Relaxed structures: Fm-3m RbF(100) on C2/c Ba2ZnO3(001)

4 cells of RbF(100) on 2 of Ba2ZnO3(001), with [001] along [100]; the film is strained by +3.8% and +1.4% in the plane and −0.8% along its normal. The learned potential PET-MAD placed the film on the substrate, for up to three pairs of terminations. DFT then relaxed up to 6 Å on each side of the interface, with the rest of the substrate held and the rest of the film rigid, and the same atoms of each slab alone.

The interface (24 Ba, 28 F, 36 O, 28 Rb and 12 Zn atoms), relaxed in r2SCAN+rVV10:
128
Lattice="5.8028 0 0 0 11.3282 0 0 0 50.4" pbc="T T F"
O 0.705 4.355 7.002
O 3.606 10.02 7.002
Ba 3.178 4.28 7.317
Ba 0.277 9.944 7.317
O 2.915 1.947 8.166
O 0.014 7.611 8.166
Zn 3.253 0.021 8.335
Zn 0.351 5.685 8.335
Ba 0.329 2.322 8.377
Ba 3.23 7.986 8.377
O 4.865 4.572 9.495
O 2.006 5.615 9.461
O 1.963 10.236 9.495
O 4.907 11.279 9.461
Zn 3.605 5.649 10.58
Zn 0.703 11.313 10.58
Ba 3.586 2.306 10.765
Ba 0.684 7.97 10.765
O 0.956 1.919 10.977
O 3.857 7.583 10.977
Ba 0.692 4.479 11.687
Ba 3.593 10.143 11.687
O 3.439 4.546 12.222
O 0.537 10.21 12.222
O 3.748 1.118 13.083
O 0.846 6.782 13.083
Ba 0.7 1.177 13.596
Ba 3.602 6.841 13.596
O 0.402 3.725 14.319
O 3.303 9.389 14.319
Ba 3.605 3.339 14.566
Ba 0.704 9.003 14.566
Zn 0.693 5.641 14.699
Zn 3.594 11.305 14.699
O 2.332 1.077 15.786
O 2.332 5.631 15.786
O 5.234 6.741 15.786
O 5.234 11.295 15.786
Zn 3.972 5.641 16.873
Zn 1.07 11.305 16.873
Ba 1.06 3.339 17.006
Ba 3.961 9.003 17.006
O 4.263 3.725 17.253
O 1.361 9.389 17.253
Ba 3.964 1.177 17.976
Ba 1.063 6.841 17.976
O 0.917 1.118 18.489
O 3.818 6.782 18.489
O 1.226 4.546 19.35
O 4.127 10.21 19.35
Ba 3.961 4.488 19.869
Ba 1.097 10.159 19.872
O 3.678 1.919 20.603
O 0.794 7.601 20.574
Ba 1.052 2.32 20.841
Ba 4.012 7.982 20.832
Zn 1.054 5.675 20.967
Zn 3.986 11.323 20.98
O 5.603 4.576 22.044
O 2.679 5.688 22.053
O 2.734 10.241 22.072
O 5.601 11.292 22.086
Zn 1.462 0.027 23.169
Ba 4.261 2.288 23.23
Zn 4.311 5.677 23.155
Ba 1.467 7.989 23.204
O 1.653 1.962 23.501
O 4.701 7.573 23.493
Ba 1.387 4.428 24.263
Ba 4.403 10.031 24.311
O 4.072 4.432 24.623
O 1.268 10.134 24.668
F 4.133 1.013 25.647
F 1.748 6.727 25.608
Rb 1.039 1.03 26.218
Rb 4.81 6.571 26.227
F 0.874 3.668 26.844
Rb 3.768 3.287 26.942
F 4.622 9.173 26.895
Rb 1.833 8.97 26.956
Rb 2.929 0.68 29.548
F 0.069 0.766 29.455
Rb 0.196 3.599 29.513
Rb 2.721 6.362 29.518
F 5.592 6.426 29.454
Rb 5.422 9.257 29.516
F 3.055 3.532 29.588
F 2.552 9.209 29.607
F 2.819 0.723 32.28
Rb 5.721 0.723 32.28
Rb 2.819 3.555 32.28
F 5.721 3.555 32.28
F 2.819 6.387 32.28
Rb 5.721 6.387 32.28
Rb 2.819 9.219 32.28
F 5.721 9.219 32.28
Rb 2.819 0.723 35.052
F 5.721 0.723 35.052
F 2.819 3.555 35.052
Rb 5.721 3.555 35.052
Rb 2.819 6.387 35.052
F 5.721 6.387 35.052
F 2.819 9.219 35.052
Rb 5.721 9.219 35.052
F 2.819 0.723 37.824
Rb 5.721 0.723 37.824
Rb 2.819 3.555 37.824
F 5.721 3.555 37.824
F 2.819 6.387 37.824
Rb 5.721 6.387 37.824
Rb 2.819 9.219 37.824
F 5.721 9.219 37.824
Rb 2.83 0.732 40.595
F 5.714 0.725 40.624
F 2.813 3.557 40.624
Rb 5.731 3.564 40.595
Rb 2.83 6.396 40.595
F 5.714 6.389 40.624
F 2.813 9.221 40.624
Rb 5.731 9.228 40.595
F 2.818 0.721 43.323
F 5.719 3.553 43.323
F 2.818 6.385 43.323
F 5.719 9.217 43.323
Rb 5.72 0.723 43.371
Rb 2.819 3.555 43.371
Rb 5.72 6.387 43.371
Rb 2.819 9.219 43.371

The strained slab of Fm-3m RbF(100) alone (28 F and 28 Rb atoms), relaxed in r2SCAN+rVV10:
56
Lattice="5.8028 0 0 0 11.3282 0 0 0 30.24" pbc="T T F"
F 2.83 0.69 6.849
Rb 5.732 0.691 6.799
Rb 2.831 3.523 6.799
F 5.731 3.522 6.849
F 2.83 6.354 6.849
Rb 5.732 6.355 6.799
Rb 2.831 9.187 6.799
F 5.731 9.187 6.849
Rb 2.832 0.691 9.582
F 5.731 0.691 9.552
F 2.829 3.523 9.552
Rb 5.733 3.523 9.582
Rb 2.832 6.355 9.582
F 5.731 6.355 9.552
F 2.829 9.187 9.552
Rb 5.733 9.187 9.582
F 2.832 0.69 12.35
Rb 5.734 0.69 12.35
Rb 2.832 3.522 12.35
F 5.734 3.522 12.35
F 2.832 6.354 12.35
Rb 5.734 6.354 12.35
Rb 2.832 9.186 12.35
F 5.734 9.186 12.35
Rb 2.832 0.69 15.122
F 5.734 0.69 15.122
F 2.832 3.522 15.122
Rb 5.734 3.522 15.122
Rb 2.832 6.354 15.122
F 5.734 6.354 15.122
F 2.832 9.186 15.122
Rb 5.734 9.186 15.122
F 2.832 0.69 17.893
Rb 5.734 0.69 17.893
Rb 2.832 3.522 17.893
F 5.734 3.522 17.893
F 2.832 6.354 17.893
Rb 5.734 6.354 17.893
Rb 2.832 9.186 17.893
F 5.734 9.186 17.893
Rb 2.843 0.699 20.665
F 5.727 0.692 20.694
F 2.826 3.524 20.694
Rb 5.744 3.531 20.665
Rb 2.843 6.363 20.665
F 5.727 6.356 20.694
F 2.826 9.188 20.694
Rb 5.744 9.195 20.665
F 2.831 0.688 23.393
Rb 5.733 0.69 23.441
Rb 2.832 3.522 23.441
F 5.732 3.52 23.393
F 2.831 6.352 23.393
Rb 5.733 6.354 23.441
Rb 2.832 9.186 23.441
F 5.732 9.184 23.393
